Relaxed structures: Fm-3m HgF2(110) on P-4m2 AlGaAs2(100) [zincblende (110)]

1 cell of HgF2(110) on 1 of AlGaAs2(100), with [1-10] along [010]; the film is strained by +2.4% and +2.0% in the plane and −2.8% along its normal. The learned potential PET-MAD placed the film on the substrate, for up to three pairs of terminations. DFT then relaxed up to 6 Å on each side of the interface, with the rest of the substrate held and the rest of the film rigid, and the same atoms of each slab alone.

The interface (6 Al, 12 As, 24 F, 6 Ga and 12 Hg atoms), relaxed in r2SCAN+rVV10:
60
Lattice="3.9959 0 0 0 5.6719 0 0 0 60.48" pbc="T T F"
As 1.995 4.082 7.526
Ga 3.993 5.254 8.218
Al 1.998 2.846 9.657
As 3.994 1.431 9.775
As 2.001 4.216 11.73
Ga 0.004 5.653 11.773
As 0 1.421 13.751
Al 1.998 2.836 13.751
Ga 0 0 15.749
As 1.998 4.251 15.749
As 0 1.421 17.747
Al 1.998 2.836 17.747
Ga 0 0 19.745
As 1.998 4.251 19.745
As 0 1.421 21.743
Al 1.998 2.836 21.743
Ga 0 0 23.741
As 1.998 4.251 23.741
As 0.002 1.426 25.717
Al 2.001 2.856 25.781
Ga 0.005 5.625 27.691
As 2.003 4.209 27.811
As 0.008 1.583 29.548
Al 2.006 2.884 30.112
F 2.008 4.445 30.835
Hg 0.01 0.282 31.653
F 2.007 2.223 31.793
F 0.014 4.624 33.389
F 0.013 1.81 33.771
Hg 2.011 3.222 33.81
F 2.012 4.752 35.481
Hg 0.014 0.498 35.642
F 2.012 1.879 35.696
F 0.014 1.967 37.515
Hg 2.012 3.385 37.515
F 0.014 4.803 37.515
Hg 0.014 0.549 39.42
F 2.012 1.967 39.42
F 2.012 4.803 39.42
F 0.014 1.967 41.324
Hg 2.012 3.385 41.324
F 0.014 4.803 41.324
Hg 0.014 0.549 43.229
F 2.012 1.967 43.229
F 2.012 4.803 43.229
F 0.014 1.967 45.134
Hg 2.012 3.385 45.134
F 0.014 4.803 45.134
Hg 0.014 0.549 47.038
F 2.012 1.967 47.038
F 2.012 4.803 47.038
F 3.914 1.981 48.932
Hg 2.009 3.383 48.935
F 0.105 4.779 48.934
F 1.785 1.898 50.831
F 2.228 4.87 50.833
Hg 0.01 0.545 50.914
Hg 2.001 3.377 52.79
F 3.573 2.053 52.905
F 0.437 4.706 52.907

The strained slab of Fm-3m HgF2(110) alone (24 F and 12 Hg atoms), relaxed in r2SCAN+rVV10:
36
Lattice="3.9959 0 0 0 5.6719 0 0 0 34.56" pbc="T T F"
F 1.586 1.888 6.695
F 2.446 4.923 6.694
Hg 0.018 0.569 6.81
F 3.796 2.049 8.735
Hg 2.019 3.409 8.671
F 0.237 4.761 8.732
Hg 0.021 0.575 10.632
F 1.919 1.978 10.621
F 2.116 4.85 10.618
F 0.02 1.995 12.519
Hg 2.018 3.413 12.519
F 0.02 4.831 12.519
Hg 0.02 0.577 14.423
F 2.018 1.995 14.423
F 2.018 4.831 14.423
F 0.02 1.995 16.328
Hg 2.018 3.413 16.328
F 0.02 4.831 16.328
Hg 0.02 0.577 18.232
F 2.018 1.995 18.232
F 2.018 4.831 18.232
F 0.02 1.995 20.137
Hg 2.018 3.413 20.137
F 0.02 4.831 20.137
Hg 0.02 0.577 22.042
F 2.018 1.995 22.042
F 2.018 4.831 22.042
F 3.919 2.009 23.936
Hg 2.014 3.411 23.939
F 0.11 4.807 23.938
F 1.79 1.926 25.835
F 2.234 4.898 25.836
Hg 0.015 0.573 25.918
Hg 2.007 3.405 27.793
F 3.579 2.081 27.908
F 0.442 4.734 27.91

The interface (6 Al, 12 As, 24 F, 6 Ga and 12 Hg atoms), relaxed in r2SCAN+rVV10:
60
Lattice="3.9959 0 0 0 5.6719 0 0 0 60.48" pbc="T T F"
As 3.987 1.241 7.527
Al 1.989 2.427 8.184
Ga 0 0.022 9.675
As 1.997 4.26 9.767
As 3.993 1.405 11.741
Al 1.996 2.828 11.767
Ga 0 0 13.752
As 1.998 4.251 13.752
As 0 1.421 15.75
Al 1.998 2.836 15.75
Ga 0 0 17.748
As 1.998 4.251 17.748
As 0 1.421 19.746
Al 1.998 2.836 19.746
Ga 0 0 21.744
As 1.998 4.251 21.744
As 0 1.421 23.742
Al 1.998 2.836 23.742
As 1.997 4.266 25.725
Ga 3.995 0.021 25.773
Al 1.997 2.801 27.691
As 3.995 1.398 27.79
As 1.996 4.336 29.619
Ga 3.994 5.659 29.947
F 3.994 1.518 30.976
Hg 1.995 3.053 31.716
F 3.994 4.869 31.895
F 1.995 1.744 33.444
Hg 3.993 0.275 33.773
F 1.995 4.532 33.815
F 3.993 1.728 35.475
Hg 1.995 3.182 35.628
F 3.992 4.554 35.701
Hg 3.992 0.379 37.502
F 1.994 1.797 37.502
F 1.994 4.633 37.502
F 3.992 1.797 39.406
Hg 1.994 3.215 39.406
F 3.992 4.633 39.406
Hg 3.992 0.379 41.311
F 1.994 1.797 41.311
F 1.994 4.633 41.311
F 3.992 1.797 43.216
Hg 1.994 3.215 43.216
F 3.992 4.633 43.216
Hg 3.992 0.379 45.12
F 1.994 1.797 45.12
F 1.994 4.633 45.12
F 3.992 1.797 47.025
Hg 1.994 3.215 47.025
F 3.992 4.633 47.025
Hg 3.989 0.377 48.922
F 2.085 1.773 48.921
F 1.898 4.647 48.919
F 0.212 1.864 50.819
F 3.765 4.564 50.818
Hg 1.99 3.211 50.901
Hg 3.982 0.371 52.776
F 2.417 1.7 52.893
F 1.557 4.719 52.892
